Relaxed structures: R-3m Th3N4(0001) on Pm-3m SrTiO3(100)

6 cells of Th3N4(0001) on 5 of SrTiO3(100), with [1-210] along [010]; the film is strained by +0.8% and −3.0% in the plane and +1.3% along its normal. The learned potential PET-MAD placed the film on the substrate, for up to three pairs of terminations. DFT then relaxed up to 6 Å on each side of the interface, with the rest of the substrate held and the rest of the film rigid, and the same atoms of each slab alone.

The interface (48 N, 75 O, 25 Sr, 36 Th and 25 Ti atoms), relaxed in r2SCAN+rVV10:
209
Lattice="3.902 0 0 0 19.5099 0 0 0 50.4" pbc="T T F"
O 1.948 1.948 7.123
O 1.948 5.85 7.123
O 1.948 9.752 7.123
O 1.948 13.654 7.123
O 1.948 17.556 7.123
Sr 0.004 0.002 7.331
Sr 0.004 3.904 7.331
Sr 0.004 7.806 7.331
Sr 0.004 11.708 7.331
Sr 0.004 15.61 7.331
Ti 1.952 1.952 9.023
Ti 1.952 5.854 9.023
Ti 1.952 9.756 9.023
Ti 1.952 13.658 9.023
Ti 1.952 17.56 9.023
O 3.901 1.949 9.069
O 1.95 3.9 9.068
O 3.901 5.851 9.069
O 1.95 7.802 9.068
O 3.901 9.753 9.069
O 1.95 11.704 9.068
O 3.901 13.655 9.069
O 1.95 15.606 9.068
O 3.901 17.557 9.069
O 1.95 19.508 9.068
O 1.95 1.949 11.034
O 1.95 5.851 11.034
O 1.95 9.753 11.034
O 1.95 13.655 11.034
O 1.95 17.557 11.034
Sr 0.002 0.001 11.077
Sr 0.002 3.903 11.077
Sr 0.002 7.805 11.077
Sr 0.002 11.707 11.077
Sr 0.002 15.609 11.077
O 1.951 0 12.969
O 0 1.951 12.969
Ti 1.951 1.951 12.969
O 1.951 3.902 12.969
O 0 5.853 12.969
Ti 1.951 5.853 12.969
O 1.951 7.804 12.969
O 0 9.755 12.969
Ti 1.951 9.755 12.969
O 1.951 11.706 12.969
O 0 13.657 12.969
Ti 1.951 13.657 12.969
O 1.951 15.608 12.969
O 0 17.559 12.969
Ti 1.951 17.559 12.969
Sr 0 0 14.92
O 1.951 1.951 14.92
Sr 0 3.902 14.92
O 1.951 5.853 14.92
Sr 0 7.804 14.92
O 1.951 9.755 14.92
Sr 0 11.706 14.92
O 1.951 13.657 14.92
Sr 0 15.608 14.92
O 1.951 17.559 14.92
O 1.951 0 16.871
O 0 1.951 16.871
Ti 1.951 1.951 16.871
O 1.951 3.902 16.871
O 0 5.853 16.871
Ti 1.951 5.853 16.871
O 1.951 7.804 16.871
O 0 9.755 16.871
Ti 1.951 9.755 16.871
O 1.951 11.706 16.871
O 0 13.657 16.871
Ti 1.951 13.657 16.871
O 1.951 15.608 16.871
O 0 17.559 16.871
Ti 1.951 17.559 16.871
Sr 0 0 18.822
O 1.951 1.951 18.822
Sr 0 3.902 18.822
O 1.951 5.853 18.822
Sr 0 7.804 18.822
O 1.951 9.755 18.822
Sr 0 11.706 18.822
O 1.951 13.657 18.822
Sr 0 15.608 18.822
O 1.951 17.559 18.822
O 1.954 0.038 20.669
O 1.948 11.683 20.69
O 3.899 17.555 20.74
Ti 1.957 1.911 20.756
O 0.008 1.972 20.794
O 1.956 3.899 20.753
Ti 1.958 5.808 20.776
O 0.007 5.865 20.754
O 1.953 7.828 20.831
O 3.9 9.746 20.818
Ti 1.946 9.761 20.764
Ti 1.943 13.625 20.809
O 3.894 13.64 20.779
Ti 1.95 17.549 20.776
O 1.945 15.598 20.861
Sr 0.003 7.718 22.634
O 1.945 17.853 22.633
Sr 0.025 3.846 22.673
O 1.97 5.786 22.691
Sr 3.889 11.714 22.702
O 1.93 13.421 22.734
Sr 3.887 15.55 22.687
Sr 0.004 19.505 22.678
O 1.975 1.908 22.751
O 1.941 9.938 22.803
O 1.939 15.691 24.302
O 1.945 7.763 24.444
O 3.881 17.522 24.532
O 3.867 13.719 24.643
Ti 1.911 17.585 24.619
Ti 2.024 1.897 24.727
O 0.028 2.143 24.728
O 1.918 3.929 24.666
Ti 1.975 5.745 24.714
O 0.015 5.906 24.74
Ti 1.945 9.558 24.689
O 3.888 9.724 24.777
Ti 1.911 13.58 24.813
O 1.946 0.07 24.907
O 1.902 11.651 25.368
Th 3.837 15.844 26.411
N 1.89 14.465 26.459
N 1.915 17.368 26.536
N 2.027 2.271 26.717
N 1.993 5.982 26.671
Th 0.141 3.565 26.761
Th 0.009 7.345 26.764
N 1.94 9.189 26.777
Th 0.004 10.679 26.983
Th 1.912 19.498 27.515
N 3.809 12.635 27.796
Th 1.865 13.484 28.377
N 0.024 0.991 28.762
N 3.785 15.213 28.91
N 0.756 4.267 28.95
N 3.817 7.854 29.141
N 1.803 11.162 29.386
N 1.83 18.103 29.45
Th 1.847 9.002 30.103
Th 1.554 2.597 30.224
Th 1.792 15.936 30.286
Th 3.767 5.835 30.394
Th 3.765 12.168 30.588
Th 3.758 18.909 30.558
N 1.772 0.432 31.611
N 3.723 3.684 31.611
N 1.772 6.936 31.611
N 3.723 10.187 31.611
N 1.772 13.439 31.611
N 3.723 16.691 31.611
Th 3.729 1.569 33.475
Th 1.778 4.821 33.475
Th 3.729 8.072 33.475
Th 1.778 11.324 33.475
Th 3.729 14.576 33.475
Th 1.778 17.827 33.475
N 1.776 2.605 34.07
N 3.727 5.856 34.07
N 1.776 9.108 34.07
N 3.727 12.36 34.07
N 1.776 15.611 34.07
N 3.727 18.863 34.07
N 3.73 1.54 35.944
N 1.779 4.792 35.944
N 3.73 8.044 35.944
N 1.779 11.295 35.944
N 3.73 14.547 35.944
N 1.779 17.799 35.944
Th 1.778 2.578 36.542
Th 3.729 5.829 36.542
Th 1.778 9.081 36.542
Th 3.729 12.333 36.542
Th 1.778 15.584 36.542
Th 3.729 18.836 36.542
N 1.778 0.465 38.406
N 3.729 3.717 38.406
N 1.778 6.968 38.406
N 3.729 10.22 38.406
N 1.778 13.471 38.406
N 3.729 16.723 38.406
Th 3.725 1.577 39.619
Th 1.774 4.829 39.619
Th 3.725 8.081 39.619
Th 1.774 11.332 39.619
Th 3.725 14.584 39.619
Th 1.774 17.836 39.619
N 1.776 2.63 40.831
N 3.727 5.881 40.831
N 1.776 9.133 40.831
N 3.727 12.385 40.831
N 1.776 15.636 40.831
N 3.727 18.888 40.831
Th 1.78 0.714 42.683
Th 3.731 3.965 42.683
Th 1.78 7.217 42.683
Th 3.731 10.469 42.683
Th 1.78 13.72 42.683
Th 3.731 16.972 42.683
N 3.727 1.738 43.285
N 1.776 4.989 43.285
N 3.727 8.241 43.285
N 1.776 11.492 43.285
N 3.727 14.744 43.285
N 1.776 17.996 43.285

The strained slab of R-3m Th3N4(0001) alone (48 N and 36 Th atoms), relaxed in r2SCAN+rVV10:
84
Lattice="3.902 0 0 0 19.5099 0 0 0 30.24" pbc="T T F"
N 1.73 2.484 6.899
N 3.681 5.735 6.899
N 1.73 8.987 6.899
N 3.681 12.239 6.899
N 1.73 15.49 6.899
N 3.681 18.742 6.899
Th 1.73 0.268 7.464
Th 3.681 3.52 7.464
Th 1.73 6.771 7.464
Th 3.681 10.023 7.464
Th 1.73 13.275 7.464
Th 3.681 16.526 7.464
N 3.682 1.497 9.311
N 1.731 4.749 9.311
N 3.682 8.001 9.311
N 1.731 11.252 9.311
N 3.682 14.504 9.311
N 1.731 17.756 9.311
Th 1.732 2.569 10.511
Th 3.683 5.821 10.511
Th 1.732 9.072 10.511
Th 3.683 12.324 10.511
Th 1.732 15.576 10.511
Th 3.683 18.827 10.511
N 1.73 0.411 11.724
N 3.681 3.663 11.724
N 1.73 6.915 11.724
N 3.681 10.166 11.724
N 1.73 13.418 11.724
N 3.681 16.669 11.724
Th 3.688 1.548 13.588
Th 1.737 4.799 13.588
Th 3.688 8.051 13.588
Th 1.737 11.303 13.588
Th 3.688 14.554 13.588
Th 1.737 17.806 13.588
N 1.734 2.583 14.183
N 3.685 5.835 14.183
N 1.734 9.087 14.183
N 3.685 12.338 14.183
N 1.734 15.59 14.183
N 3.685 18.842 14.183
N 3.688 1.519 16.057
N 1.737 4.771 16.057
N 3.688 8.022 16.057
N 1.737 11.274 16.057
N 3.688 14.526 16.057
N 1.737 17.777 16.057
Th 1.736 2.557 16.655
Th 3.687 5.808 16.655
Th 1.736 9.06 16.655
Th 3.687 12.312 16.655
Th 1.736 15.563 16.655
Th 3.687 18.815 16.655
N 1.737 0.444 18.519
N 3.688 3.695 18.519
N 1.737 6.947 18.519
N 3.688 10.199 18.519
N 1.737 13.45 18.519
N 3.688 16.702 18.519
Th 3.683 1.556 19.732
Th 1.732 4.808 19.732
Th 3.683 8.059 19.732
Th 1.732 11.311 19.732
Th 3.683 14.563 19.732
Th 1.732 17.814 19.732
N 1.734 2.608 20.944
N 3.685 5.86 20.944
N 1.734 9.112 20.944
N 3.685 12.363 20.944
N 1.734 15.615 20.944
N 3.685 18.867 20.944
Th 1.738 0.692 22.796
Th 3.689 3.944 22.796
Th 1.738 7.196 22.796
Th 3.689 10.447 22.796
Th 1.738 13.699 22.796
Th 3.689 16.951 22.796
N 3.685 1.716 23.398
N 1.734 4.968 23.398
N 3.685 8.22 23.398
N 1.734 11.471 23.398
N 3.685 14.723 23.398
N 1.734 17.975 23.398

The interface (48 N, 75 O, 25 Sr, 36 Th and 25 Ti atoms), relaxed in r2SCAN+rVV10:
209
Lattice="3.902 0 0 0 19.5099 0 0 0 50.4" pbc="T T F"
O 1.989 0.035 7.042
O 0.046 1.98 7.049
O 1.989 3.937 7.042
O 0.046 5.881 7.049
O 1.989 7.839 7.042
O 0.046 9.783 7.049
O 1.989 11.741 7.042
O 0.046 13.685 7.049
O 1.989 15.643 7.042
O 0.046 17.587 7.049
Ti 1.89 1.905 7.136
Ti 1.89 5.806 7.136
Ti 1.89 9.708 7.136
Ti 1.89 13.61 7.136
Ti 1.89 17.512 7.136
Sr 3.867 3.886 8.877
Sr 3.867 7.787 8.877
Sr 3.867 11.69 8.877
Sr 3.867 15.591 8.877
Sr 3.867 19.494 8.877
O 1.97 1.957 8.977
O 1.97 5.859 8.977
O 1.97 9.761 8.977
O 1.97 13.663 8.977
O 1.97 17.565 8.977
O 1.979 0 10.928
Ti 1.908 1.948 10.945
O 0.022 1.952 10.927
O 1.979 3.902 10.928
Ti 1.908 5.85 10.945
O 0.022 5.854 10.927
O 1.979 7.804 10.928
O 0.022 9.756 10.927
Ti 1.908 9.752 10.945
O 1.979 11.707 10.928
O 0.022 13.658 10.927
Ti 1.908 13.654 10.945
O 1.979 15.608 10.928
O 0.022 17.56 10.927
Ti 1.908 17.556 10.945
Sr 0 0 12.866
O 1.951 1.951 12.866
Sr 0 3.902 12.866
O 1.951 5.853 12.866
Sr 0 7.804 12.866
O 1.951 9.755 12.866
Sr 0 11.706 12.866
O 1.951 13.657 12.866
Sr 0 15.608 12.866
O 1.951 17.559 12.866
O 1.951 0 14.817
O 0 1.951 14.817
Ti 1.951 1.951 14.817
O 1.951 3.902 14.817
O 0 5.853 14.817
Ti 1.951 5.853 14.817
O 1.951 7.804 14.817
O 0 9.755 14.817
Ti 1.951 9.755 14.817
O 1.951 11.706 14.817
O 0 13.657 14.817
Ti 1.951 13.657 14.817
O 1.951 15.608 14.817
O 0 17.559 14.817
Ti 1.951 17.559 14.817
Sr 0 0 16.768
O 1.951 1.951 16.768
Sr 0 3.902 16.768
O 1.951 5.853 16.768
Sr 0 7.804 16.768
O 1.951 9.755 16.768
Sr 0 11.706 16.768
O 1.951 13.657 16.768
Sr 0 15.608 16.768
O 1.951 17.559 16.768
O 1.951 0 18.719
O 0 1.951 18.719
Ti 1.951 1.951 18.719
O 1.951 3.902 18.719
O 0 5.853 18.719
Ti 1.951 5.853 18.719
O 1.951 7.804 18.719
O 0 9.755 18.719
Ti 1.951 9.755 18.719
O 1.951 11.706 18.719
O 0 13.657 18.719
Ti 1.951 13.657 18.719
O 1.951 15.608 18.719
O 0 17.559 18.719
Ti 1.951 17.559 18.719
Sr 0 0.043 20.631
Sr 3.897 7.804 20.633
O 1.899 9.784 20.642
Sr 3.892 11.675 20.61
Sr 3.9 15.591 20.603
O 1.972 1.965 20.698
Sr 0.011 3.911 20.66
O 1.993 5.813 20.665
O 1.978 13.676 20.656
O 1.92 17.522 20.656
O 1.951 19.446 22.537
O 0.049 5.834 22.587
O 1.934 7.838 22.578
Ti 1.931 9.766 22.648
O 3.832 9.766 22.567
O 1.937 11.745 22.56
Ti 1.94 13.648 22.606
O 0.028 13.659 22.589
O 1.938 15.595 22.567
Ti 1.941 17.535 22.583
O 3.863 17.517 22.586
O 0.03 1.945 22.672
Ti 1.966 1.943 22.733
Ti 1.951 5.889 22.681
O 1.964 3.868 22.804
Sr 3.883 11.739 24.31
Sr 3.827 15.587 24.281
Sr 0.086 19.413 24.277
Sr 0.057 7.854 24.415
Sr 3.797 4.011 24.493
O 2.131 6.028 24.523
O 1.718 9.904 24.527
O 2.041 1.591 24.638
O 2.11 13.701 24.625
O 1.799 17.456 24.649
N 3.128 9.144 26.823
N 0.527 12.417 26.781
N 3.3 15.841 26.794
N 0.507 19.291 26.812
N 2.836 3.185 26.901
N 0.696 6.065 26.952
Th 2.504 13.643 27.142
Th 1.35 17.108 27.105
Th 2.465 0.962 27.201
Th 1.13 10.253 27.346
Th 2.686 7.041 27.565
Th 0.851 3.997 27.807
N 2.632 11.484 29.217
N 1.096 14.75 29.218
N 2.619 18.09 29.208
N 0.928 1.899 29.266
N 0.999 8.295 29.297
N 2.777 5.107 29.36
Th 0.872 12.667 30.389
Th 2.848 15.873 30.352
Th 0.793 19.101 30.358
Th 2.832 9.451 30.481
Th 2.808 2.86 30.597
Th 0.86 6.213 30.598
N 2.814 0.735 31.681
N 0.863 3.986 31.681
N 2.814 7.238 31.681
N 0.863 10.49 31.681
N 2.814 13.741 31.681
N 0.863 16.993 31.681
Th 0.87 1.871 33.545
Th 2.821 5.123 33.545
Th 0.87 8.375 33.545
Th 2.821 11.626 33.545
Th 0.87 14.878 33.545
Th 2.821 18.13 33.545
N 2.818 2.907 34.14
N 0.867 6.159 34.14
N 2.818 9.41 34.14
N 0.867 12.662 34.14
N 2.818 15.914 34.14
N 0.867 19.165 34.14
N 0.87 1.843 36.015
N 2.821 5.094 36.015
N 0.87 8.346 36.015
N 2.821 11.598 36.015
N 0.87 14.849 36.015
N 2.821 18.101 36.015
Th 2.821 2.88 36.612
Th 0.87 6.132 36.612
Th 2.821 9.383 36.612
Th 0.87 12.635 36.612
Th 2.821 15.887 36.612
Th 0.87 19.139 36.612
N 2.821 0.767 38.476
N 0.87 4.019 38.476
N 2.821 7.271 38.476
N 0.87 10.522 38.476
N 2.821 13.774 38.476
N 0.87 17.026 38.476
Th 0.865 1.88 39.69
Th 2.816 5.131 39.69
Th 0.865 8.383 39.69
Th 2.816 11.635 39.69
Th 0.865 14.886 39.69
Th 2.816 18.138 39.69
N 2.818 2.932 40.901
N 0.867 6.184 40.901
N 2.818 9.435 40.901
N 0.867 12.687 40.901
N 2.818 15.939 40.901
N 0.867 19.19 40.901
Th 2.822 1.016 42.753
Th 0.871 4.268 42.753
Th 2.822 7.519 42.753
Th 0.871 10.771 42.753
Th 2.822 14.023 42.753
Th 0.871 17.274 42.753
N 0.867 2.04 43.355
N 2.818 5.292 43.355
N 0.867 8.543 43.355
N 2.818 11.795 43.355
N 0.867 15.046 43.355
N 2.818 18.298 43.355
